Relaxed point defects in InSbS4 (P2/m)

Each is one defect in a periodic cell, named by the atoms that it adds and removes. Nearby atoms may have rearranged, and its site needn't be the most stable one. Unless it was free, the lattice is the bulk crystal's, which may come from another functional.

Zn in place of one In atom (In7S32Sb8Zn, charge -1), loosely relaxed in r2SCAN+rVV10:
48
Lattice="-6.376 -7.3311 5.8886 6.376 -7.3311 -5.8886 6.3847 -7.3311 5.9286" pbc="T T T"
S 4.998 -9.31 -4.259
S 4.197 -10.972 -1.573
S 7.522 -9.113 -1.483
S 4.18 -7.217 -1.47
S 7.656 -12.829 -1.384
Sb 3.213 -12.728 -0.106
Sb 3.172 -9.123 -0.057
In 6.374 -14.642 0.009
In 6.418 -10.972 -0.045
Sb 9.623 -12.869 0.15
In -0.048 -7.313 0.071
Sb 3.125 -5.457 0.08
In -0.098 -3.61 0.183
S 5.236 -12.759 1.401
S 2.07 -10.914 1.361
S -1.125 -9.326 1.402
S 5.181 -9.152 1.388
S 5.159 -16.416 1.5
S 0.246 -14.074 1.496
S 8.449 -10.826 1.546
S 2.16 -7.358 1.49
S 8.444 -14.758 1.56
S 2.188 -14.391 1.618
S -1.193 -5.565 1.57
S 2.135 -3.644 1.57
S 4.216 -18.2 4.351
S 7.568 -16.324 4.367
S 4.168 -7.497 4.432
S -2.196 -7.337 4.406
S 4.181 -14.622 4.514
S 1.129 -12.788 4.532
S -2.231 -10.968 4.484
S 4.162 -11.038 4.524
S 1.121 -9.189 4.497
S 7.468 -12.756 4.586
S 7.472 -9.186 4.563
Zn 6.34 -7.282 5.123
In 6.43 -18.193 5.572
Sb 3.173 -16.534 5.909
In -0.01 -14.629 5.903
Sb -3.249 -9.14 5.927
Sb 3.15 -12.818 6.017
In -0.047 -10.966 5.985
Sb 3.151 -9.181 6.004
S 2.16 -14.702 7.413
S -1.212 -12.815 7.413
S 2.079 -11.012 7.467
S 1.131 -12.775 10.197

Zn in place of one In atom (In7S32Sb8Zn, charge +1, atomic moments summing to 1.3 μB), relaxed in r2SCAN+rVV10:
48
Lattice="-6.376 -7.3311 5.8886 6.376 -7.3311 -5.8886 6.3847 -7.3311 5.9286" pbc="T T T"
S 6.346 -7.356 -4.52
S 5.322 -9.142 -4.191
S 7.454 -12.792 -1.432
S 4.204 -10.933 -1.43
S 4.237 -7.265 -1.422
S 7.48 -9.145 -1.317
Sb 9.455 -12.783 -0.081
Sb 3.168 -12.731 -0.007
Sb 3.168 -9.097 0.021
Sb 3.171 -5.473 0.033
In 6.311 -14.627 0.095
In 6.349 -10.958 0.147
S 2.023 -10.864 1.43
S -1.126 -9.245 1.387
S 5.116 -16.434 1.529
S 8.587 -14.657 1.52
S 5.15 -9.125 1.538
S 2.148 -7.292 1.494
S -1.16 -5.438 1.492
S 2.152 -3.655 1.467
S 5.231 -12.795 1.558
S 8.583 -10.968 1.551
S 1.97 -14.902 1.742
S 4.172 -18.22 4.377
S 7.601 -16.315 4.36
S 7.52 -9.224 4.391
S -2.184 -7.369 4.422
S 4.153 -7.409 4.351
S 4.16 -14.604 4.502
S 7.538 -12.8 4.469
S -2.159 -10.988 4.463
S 4.179 -10.948 4.499
S 1.072 -9.134 4.504
S 1.135 -12.777 4.567
In 6.431 -18.125 5.604
In 6.367 -14.601 5.936
In 6.39 -10.982 5.904
Sb -3.23 -9.159 5.852
Sb 3.099 -9.11 5.872
Sb 3.164 -16.47 5.96
In -0.004 -14.619 6.027
Sb 3.171 -12.788 5.993
In -0.022 -10.949 6.035
S -1.192 -12.787 7.445
S 2.205 -14.635 7.474
S 2.245 -10.888 7.469
S 1.055 -12.723 10.23
Zn 0.001 -14.651 10.747

Zn in place of one In atom (In7S32Sb8Zn, charge +3), relaxed in r2SCAN+rVV10:
48
Lattice="-6.376 -7.3311 5.8886 6.376 -7.3311 -5.8886 6.3847 -7.3311 5.9286" pbc="T T T"
S 5.383 -9.094 -4.17
S 4.185 -10.949 -1.443
S 4.235 -7.274 -1.427
S 7.516 -9.167 -1.346
Sb 9.28 -12.79 -0.284
Sb 3.168 -12.727 -0.017
Sb 3.176 -9.084 0.015
In -0.015 -7.263 0.031
Sb 3.178 -5.48 0.034
In 0.015 -3.662 -0.006
In 6.275 -14.656 0.094
In 6.312 -10.937 0.123
S -0.027 -14.618 1.405
S 8.685 -14.515 1.45
S -1.142 -9.256 1.421
S 5.114 -16.445 1.543
S 5.128 -12.821 1.532
S 8.623 -11.108 1.466
S 2.078 -10.97 1.451
S 5.165 -9.125 1.533
S 2.155 -7.317 1.512
S -1.179 -5.427 1.502
S 2.158 -3.664 1.498
S 2.026 -14.769 1.7
S 0.909 -5.475 4.336
S 7.524 -20.057 4.429
S 4.205 -18.367 4.428
S 7.58 -16.338 4.387
S 7.518 -9.222 4.406
S 4.167 -7.305 4.388
S 4.179 -14.621 4.503
S 7.54 -12.806 4.486
S -2.169 -10.973 4.462
S 4.198 -10.931 4.505
S 1.078 -9.111 4.514
S -2.267 -7.296 4.47
S 1.16 -12.77 4.556
In 6.456 -18.131 5.7
Sb -3.246 -9.193 5.885
Sb 3.113 -9.123 5.874
Sb 3.17 -16.448 5.965
In 0.008 -14.618 5.993
Sb 3.17 -12.792 5.998
In -0.021 -10.963 6.023
S -1.177 -12.803 7.429
S 2.195 -14.657 7.477
S 2.244 -10.862 7.473
Zn 0.034 -14.637 10.788

Zn in place of one In atom (In7S32Sb8Zn, atomic moments summing to 0.7 μB), loosely relaxed in r2SCAN+rVV10:
48
Lattice="-6.376 -7.3311 5.8886 6.376 -7.3311 -5.8886 6.3847 -7.3311 5.9286" pbc="T T T"
S 6.36 -7.363 -4.544
S 5.33 -9.132 -4.186
S 4.205 -10.929 -1.458
S 7.48 -9.126 -1.356
S 4.222 -7.257 -1.439
S 7.613 -12.795 -1.332
In 6.338 -14.616 0.045
Sb 3.171 -12.731 -0.035
Sb 3.163 -9.102 0.009
In -0.03 -7.267 0.037
Sb 3.161 -5.471 0.029
Sb 9.621 -12.781 0.128
In 6.385 -10.974 0.105
S 2.015 -10.875 1.405
S -1.135 -9.223 1.419
S 5.125 -16.416 1.485
S 8.491 -14.781 1.536
S 5.219 -12.8 1.524
S 5.152 -9.138 1.486
S 2.154 -7.29 1.494
S -1.154 -5.43 1.518
S 2.16 -3.65 1.466
S 8.51 -10.853 1.595
S 1.991 -14.895 1.712
S 4.149 -7.46 4.327
S 4.169 -18.142 4.371
S 7.591 -16.315 4.38
S -2.177 -11.007 4.428
S 1.058 -9.154 4.439
S 7.514 -9.22 4.411
S -2.188 -7.362 4.391
S 4.165 -14.609 4.502
S 1.13 -12.772 4.546
S 7.519 -12.8 4.477
S 4.179 -10.954 4.504
Zn 6.35 -7.325 4.843
In 6.385 -18.113 5.607
Sb -3.216 -9.164 5.832
Sb 3.069 -9.09 5.828
In 6.381 -10.978 5.928
Sb 3.157 -16.489 5.955
In -0.005 -14.622 5.988
Sb 3.181 -12.801 5.984
In -0.038 -10.942 5.988
S -1.188 -12.786 7.42
S 2.229 -10.899 7.418
S 2.191 -14.625 7.454
S 1.024 -12.721 10.231

Zn in place of one In atom (In7S32Sb8Zn, charge +2, atomic moments summing to 0.6 μB), loosely relaxed in r2SCAN+rVV10:
48
Lattice="-6.376 -7.3311 5.8886 6.376 -7.3311 -5.8886 6.3847 -7.3311 5.9286" pbc="T T T"
S 5.407 -9.096 -4.143
S 4.18 -10.946 -1.465
S 7.445 -12.812 -1.429
S 7.515 -9.14 -1.371
S 4.224 -7.253 -1.447
Sb 9.449 -12.786 -0.068
Sb 3.166 -12.73 -0.044
Sb 3.178 -9.076 0.001
Sb 3.163 -5.481 0.04
In 0.007 -3.648 0.028
In 6.3 -14.646 0.064
In 6.344 -10.955 0.084
In -0.019 -7.26 0.06
S -0.013 -14.634 1.386
S 2.065 -10.965 1.408
S -1.142 -9.236 1.439
S 5.125 -16.435 1.517
S 8.545 -14.667 1.513
S 5.106 -12.819 1.508
S 8.536 -10.977 1.54
S 5.166 -9.146 1.495
S 2.164 -7.317 1.519
S -1.174 -5.423 1.527
S 2.171 -3.659 1.505
S 2.044 -14.76 1.681
S 7.494 -20.077 4.432
S 4.197 -18.245 4.406
S 7.584 -16.329 4.392
S 7.531 -9.226 4.429
S 4.173 -7.397 4.353
S -2.264 -7.299 4.446
S 4.19 -14.621 4.515
S 1.157 -12.773 4.547
S 7.522 -12.8 4.497
S -2.176 -10.995 4.45
S 4.198 -10.939 4.519
S 1.061 -9.135 4.451
Zn 6.379 -7.337 4.905
In 6.416 -18.113 5.669
Sb 3.07 -9.105 5.842
Sb -3.228 -9.195 5.882
Sb 3.163 -16.469 5.966
In 0.003 -14.625 5.968
Sb 3.181 -12.802 5.992
In -0.026 -10.954 5.99
S -1.175 -12.796 7.411
S 2.232 -10.882 7.44
S 2.181 -14.64 7.462

One S vacancy (In8S31Sb8), loosely relaxed in r2SCAN+rVV10:
47
Lattice="-6.376 -7.3311 5.8886 6.376 -7.3311 -5.8886 6.3847 -7.3311 5.9286" pbc="T T T"
S 5.233 -9.14 -4.424
S 4.185 -10.974 -1.5
S 7.52 -9.059 -1.438
S 4.279 -7.33 -1.426
In 6.388 -11.011 -0.064
Sb 3.197 -12.828 -0.029
Sb 9.577 -12.82 -0.006
Sb 3.181 -9.174 0.012
Sb 3.207 -5.499 -0.014
In 6.353 -7.515 0.255
S 8.544 -14.647 1.436
S -1.155 -12.826 1.432
S 5.238 -12.826 1.412
S 8.547 -11 1.448
S -1.279 -5.492 1.359
S 5.164 -16.376 1.524
S 2.166 -14.618 1.471
S 2.17 -11.032 1.47
S 5.162 -9.279 1.533
S -1.141 -9.182 1.471
S 2.204 -7.315 1.489
S 2.212 -3.671 1.483
S 4.196 -18.321 4.425
S 4.296 -14.811 4.384
S 4.295 -10.846 4.388
S 1.145 -9.257 4.443
S -2.191 -7.342 4.379
S 4.195 -7.323 4.426
S 1.169 -5.494 4.378
S 7.566 -16.475 4.496
S 7.567 -12.828 4.481
S -2.095 -10.99 4.471
S 7.567 -9.173 4.493
Sb 3.138 -12.83 5.766
In 0.007 -7.308 5.817
In 6.372 -18.326 5.918
Sb 3.225 -16.465 5.915
In 6.37 -14.663 5.939
In 6.375 -10.988 5.936
Sb 3.223 -9.184 5.907
Sb -3.195 -9.135 5.897
In 6.373 -7.324 5.917
In -0.017 -10.802 6.135
S -1.029 -12.819 7.297
S 2.163 -14.781 7.434
S 2.167 -10.87 7.428
S 1.167 -12.826 10.34

One S vacancy (In8S31Sb8, charge +2), relaxed in HSE06:
47
Lattice="-6.376 -7.3311 5.8886 6.376 -7.3311 -5.8886 6.3847 -7.3311 5.9286" pbc="T T T"
S 4.182 -10.983 -1.46
S 7.559 -12.825 -1.444
S 7.526 -9.043 -1.384
S 4.235 -7.354 -1.433
Sb 3.198 -5.493 -0.063
Sb 3.166 -12.822 -0.006
Sb 9.562 -12.826 -0.003
In 6.37 -11.021 -0.013
Sb 3.167 -9.199 0
In 0.072 -7.356 -0.043
In 0.072 -3.631 -0.039
In 6.272 -7.507 0.194
S 8.562 -14.677 1.445
S 2.154 -14.644 1.442
S -1.197 -12.824 1.377
S 5.186 -12.825 1.414
S 2.152 -11.006 1.447
S 8.561 -10.974 1.442
S -1.172 -9.13 1.377
S 2.243 -7.317 1.427
S 2.242 -3.673 1.43
S -1.172 -1.859 1.381
S 5.144 -16.378 1.521
S 5.144 -9.272 1.52
S -0.92 -5.494 1.601
S 4.167 -18.297 4.429
S 4.165 -7.355 4.428
S -2.195 -7.335 4.433
S 7.557 -20.157 4.464
S 7.569 -16.502 4.459
S 4.128 -14.526 4.534
S 7.548 -12.824 4.463
S 4.129 -11.124 4.535
S -2.139 -10.967 4.453
S 1.151 -9.278 4.507
S 7.568 -9.148 4.459
In 6.374 -18.335 5.88
Sb 3.199 -16.495 5.898
Sb 3.201 -9.155 5.899
Sb -3.209 -9.127 5.887
In -0.004 -7.298 5.877
In 6.371 -7.316 5.88
In -0.105 -10.813 6.085
Sb 3.505 -12.826 6.233
S -1.072 -12.826 7.232
S 2.173 -14.577 7.349
S 2.173 -11.073 7.349

One S vacancy (In8S31Sb8), relaxed in HSE06:
47
Lattice="-6.376 -7.3311 5.8886 6.376 -7.3311 -5.8886 6.3847 -7.3311 5.9286" pbc="T T T"
S 4.174 -10.976 -1.463
S 7.53 -9.07 -1.412
S 4.268 -7.345 -1.393
In 6.391 -11.02 -0.063
In 12.746 -14.65 0.032
Sb 3.186 -12.828 -0.023
Sb 9.579 -12.825 -0.002
Sb 3.172 -9.177 0.013
Sb 3.21 -5.498 -0.031
In 6.352 -7.542 0.265
S -1.267 -5.494 1.338
S 8.559 -14.64 1.42
S -1.172 -12.826 1.417
S 5.213 -12.826 1.388
S 2.175 -11.029 1.447
S 8.56 -11.012 1.423
S -1.157 -9.184 1.442
S 2.229 -3.682 1.447
S -1.158 -1.802 1.44
S 5.135 -16.353 1.51
S 2.175 -14.623 1.451
S 5.135 -9.295 1.513
S 2.226 -7.306 1.454
S 4.182 -18.335 4.449
S 4.287 -14.829 4.409
S 4.287 -10.821 4.403
S -2.2 -7.342 4.419
S 4.184 -7.315 4.45
S 1.187 -5.492 4.403
S 7.556 -20.154 4.477
S 7.574 -16.487 4.515
S 7.571 -12.824 4.507
S -2.111 -10.976 4.497
S 1.156 -9.246 4.469
S 7.574 -9.164 4.51
Sb 3.184 -12.823 5.761
In 0.015 -7.298 5.82
In 6.367 -18.331 5.921
Sb 3.221 -16.479 5.91
In 6.372 -14.669 5.934
In 6.37 -10.979 5.932
Sb 3.22 -9.174 5.907
Sb -3.204 -9.136 5.899
In -0.023 -10.774 6.148
S -1.032 -12.823 7.244
S 2.179 -14.793 7.394
S 2.177 -10.855 7.394

One S vacancy (In8S31Sb8, charge +1, atomic moments summing to 0.6 μB), relaxed in HSE06:
47
Lattice="-6.376 -7.3311 5.8886 6.376 -7.3311 -5.8886 6.3847 -7.3311 5.9286" pbc="T T T"
S 4.178 -10.977 -1.46
S 7.526 -9.051 -1.384
S 4.261 -7.346 -1.399
Sb 3.18 -12.831 -0.021
Sb 9.576 -12.829 -0.004
In 6.38 -11.02 -0.032
Sb 3.17 -9.187 0.011
In 0.027 -7.353 -0.009
Sb 3.209 -5.498 -0.031
In 0.025 -3.643 -0.009
In 6.313 -7.526 0.259
S 8.562 -14.658 1.434
S 2.158 -14.633 1.441
S -1.181 -12.828 1.39
S 5.198 -12.828 1.402
S 2.16 -11.025 1.438
S 8.563 -11 1.435
S -1.164 -9.172 1.412
S 2.228 -7.318 1.45
S 2.23 -3.675 1.447
S -1.163 -1.822 1.412
S 5.133 -16.365 1.53
S 5.132 -9.291 1.529
S -1.097 -5.498 1.48
S 4.169 -18.314 4.435
S -2.197 -7.348 4.424
S 4.17 -7.343 4.435
S 1.185 -5.497 4.431
S 7.56 -20.159 4.463
S 7.575 -16.492 4.486
S 4.215 -14.69 4.464
S 7.568 -12.828 4.5
S -2.116 -10.98 4.49
S 4.214 -10.968 4.464
S 1.15 -9.274 4.504
S 7.575 -9.165 4.487
In 6.368 -18.335 5.889
Sb 3.212 -16.489 5.909
Sb 3.212 -9.17 5.909
Sb -3.205 -9.135 5.898
In 0.002 -7.306 5.856
In 6.368 -7.32 5.89
Sb 3.334 -12.83 6.026
In -0.064 -10.799 6.147
S -1.057 -12.828 7.27
S 2.175 -14.716 7.402
S 2.174 -10.943 7.401

One Sb vacancy (In12S48Sb11), relaxed in r2SCAN+rVV10:
71
Lattice="-6.3804 -10.9966 -0.02 6.3804 -10.9966 0.02 -19.1324 0 11.7572" pbc="T T T"
Sb -3.254 -12.769 0.08
Sb -3.254 -5.557 0.08
In -0.004 -18.151 0.319
In -6.384 -11.172 0.299
S -1.304 -9.163 1.235
S -4.193 -18.317 1.435
S -4.237 -14.681 1.443
S -1.094 -12.754 1.38
S -7.433 -9.163 1.437
S -1.094 -5.573 1.38
S -4.237 -3.646 1.443
S -1.23 -16.344 1.538
S -7.61 -12.979 1.518
S -4.202 -11.037 1.492
S 2.188 -11.006 1.455
S -4.202 -7.289 1.492
S -8.586 -18.32 4.395
S -8.582 -14.67 4.423
S -11.633 -12.834 4.434
S -8.587 -11.011 4.385
S -2.206 -11.002 4.415
S -11.645 -9.163 4.392
S -5.24 -9.163 4.421
S -8.587 -7.315 4.385
S -8.583 -3.656 4.423
S -5.253 -16.488 4.454
S -5.259 -12.85 4.472
S -5.258 -5.475 4.472
Sb -9.596 -9.163 5.844
Sb -9.59 -20.16 5.867
Sb -9.596 -16.492 5.901
In -12.788 -14.659 5.912
In -6.408 -14.664 5.932
Sb -9.601 -12.829 5.89
In -12.79 -10.995 5.858
In -6.398 -10.994 5.873
In -12.79 -7.33 5.858
In -6.398 -7.332 5.873
Sb -9.601 -5.497 5.89
Sb -9.596 -1.834 5.901
S -13.95 -16.521 7.342
S -13.94 -12.822 7.336
S -16.978 -10.989 7.344
S -10.612 -10.964 7.35
S -13.934 -9.163 7.309
S -7.551 -9.163 7.297
S -10.612 -7.362 7.35
S -13.94 -5.504 7.336
S -10.598 -18.334 7.364
S -10.601 -14.647 7.386
S -7.57 -12.801 7.362
S -10.601 -3.679 7.386
S -14.891 -18.531 10.229
S -17.93 -12.862 10.217
S -21.272 -10.792 10.209
S -17.936 -9.163 10.242
S -17.93 -5.464 10.217
S -18.022 -16.609 10.323
S -14.941 -14.7 10.278
S -11.642 -12.714 10.343
S -14.796 -11.034 10.346
S -14.796 -7.293 10.346
S -14.941 -3.626 10.278
S -21.839 -9.164 11.458
In -19.022 -11.034 11.648
In -19.023 -7.293 11.648
In -19.144 -14.643 11.688
Sb -15.931 -12.868 11.744
Sb -15.884 -9.163 11.73
Sb -15.931 -5.459 11.744
In -19.144 -3.684 11.688
